Relaxed structures: P63/mmc Pr(0001) on P6/mmm HfB2(0001)

3 cells of Pr(0001) on 4 of HfB2(0001), with [01-10] along [11-20]; the film is strained by −2.9% and −2.9% in the plane and +4.5% along its normal. The learned potential PET-MAD placed the film on the substrate, for up to three pairs of terminations. DFT then relaxed up to 6 Å on each side of the interface, with the rest of the substrate held and the rest of the film rigid, and the same atoms of each slab alone.

The interface (B32Hf16Pr12), relaxed in r2SCAN+rVV10:
60
Lattice="6.2656 0 0 -3.1328 5.4261 0 0 0 38.4" pbc="T T F"
Hf 3.131 0.001 7.517
Hf 6.264 0.001 7.517
Hf 1.565 2.714 7.517
Hf 4.697 2.714 7.517
B 1.564 0.903 9.232
B 4.697 0.903 9.232
B -0.003 1.807 9.232
B 3.13 1.807 9.232
B -0.003 3.616 9.232
B 3.13 3.616 9.232
B -1.569 4.52 9.232
B 1.564 4.52 9.232
Hf 3.131 0 10.939
Hf 6.264 0 10.939
Hf 1.565 2.713 10.939
Hf 4.698 2.713 10.939
B 1.566 0.904 12.672
B 4.699 0.904 12.672
B 0 1.809 12.672
B 3.133 1.809 12.672
B 0 3.617 12.672
B 3.133 3.617 12.672
B -1.566 4.522 12.672
B 1.566 4.522 12.672
Hf 0 0 14.41
Hf 3.133 0 14.41
Hf -1.566 2.713 14.41
Hf 1.566 2.713 14.41
B 1.566 0.905 16.14
B 4.698 0.905 16.143
B 0 1.808 16.143
B 3.134 1.808 16.143
B -0.001 3.618 16.143
B 3.132 3.618 16.143
B -1.566 4.521 16.143
B 1.566 4.522 16.14
Hf 0 0 17.878
Hf 3.132 0 17.878
Hf -1.566 2.713 17.863
Hf 1.566 2.713 17.878
B 1.564 0.905 19.578
B 4.698 0.918 19.594
B -0.013 1.816 19.593
B 3.144 1.815 19.594
B -0.012 3.611 19.594
B 3.145 3.611 19.593
B -1.567 4.508 19.594
B 1.567 4.521 19.578
Pr 6.261 0.003 21.644
Pr 1.573 2.713 21.643
Pr -0.004 5.424 21.646
Pr 4.649 2.737 24.942
Pr 1.525 0.918 25.352
Pr 1.526 4.549 25.352
Pr 3.562 0.922 28.235
Pr 0.429 2.731 28.235
Pr 3.562 4.539 28.235
Pr 5.647 0.922 31.169
Pr 2.514 2.73 31.169
Pr -0.619 4.539 31.169

The strained slab of P63/mmc Pr(0001) alone (Pr12), relaxed in r2SCAN+rVV10:
12
Lattice="6.2656 0 0 -3.1328 5.4261 0 0 0 22.4" pbc="T T F"
Pr 5.274 1.179 6.595
Pr 2.153 3.012 6.592
Pr -0.966 4.795 6.601
Pr 1.095 1.167 9.479
Pr 4.221 2.976 9.489
Pr 1.092 4.779 9.497
Pr 4.991 0.877 12.726
Pr 1.858 2.686 12.726
Pr -1.275 4.495 12.726
Pr 0.81 0.877 15.66
Pr 3.943 2.686 15.66
Pr 0.81 4.495 15.66

The interface (B32Hf16Pr12), relaxed in r2SCAN+rVV10:
60
Lattice="6.2656 0 0 -3.1328 5.4261 0 0 0 38.4" pbc="T T F"
B 1.568 0.901 7.346
B 4.7 0.901 7.346
B 0.004 1.806 7.346
B 3.136 1.806 7.346
B 0.001 3.614 7.346
B 3.134 3.614 7.346
B -1.563 4.519 7.346
B 1.57 4.519 7.346
Hf 1.566 2.711 8.95
Hf 4.699 2.711 8.95
Hf -0.001 5.424 8.95
Hf 3.132 5.424 8.95
B 1.567 0.902 10.697
B 4.7 0.902 10.697
B 0 1.806 10.698
B 3.133 1.806 10.698
B 0.001 3.616 10.697
B 3.133 3.616 10.697
B -1.566 4.52 10.698
B 1.566 4.52 10.698
Hf 0 0 12.419
Hf 3.133 0 12.419
Hf -1.566 2.713 12.419
Hf 1.566 2.713 12.419
B 1.566 0.904 14.156
B 4.699 0.904 14.156
B 0 1.809 14.156
B 3.133 1.809 14.156
B 0 3.617 14.156
B 3.133 3.617 14.156
B -1.566 4.522 14.156
B 1.566 4.522 14.156
Hf 0.001 0.001 15.889
Hf 3.133 0 15.887
Hf -1.567 2.713 15.891
Hf 1.566 2.714 15.887
B 1.569 0.906 17.629
B 4.7 0.903 17.63
B 0.001 1.81 17.631
B 3.13 1.808 17.629
B -0.001 3.619 17.634
B 3.132 3.619 17.631
B -1.564 4.522 17.631
B 1.567 4.524 17.631
Hf 0.02 0.01 19.312
Hf 1.563 2.726 19.324
Hf 4.681 2.697 19.306
Hf 0.005 5.426 19.334
Pr 2.066 1.376 22.321
Pr 2.093 4.944 22.346
Pr -1.042 3.155 22.404
Pr 0.026 1.317 25.284
Pr 3.142 3.139 25.272
Pr 0.008 4.948 25.343
Pr 4.333 1.642 28.407
Pr 1.201 3.451 28.407
Pr -1.932 5.259 28.407
Pr 0.153 1.642 31.341
Pr 3.285 3.45 31.341
Pr 0.153 5.259 31.341
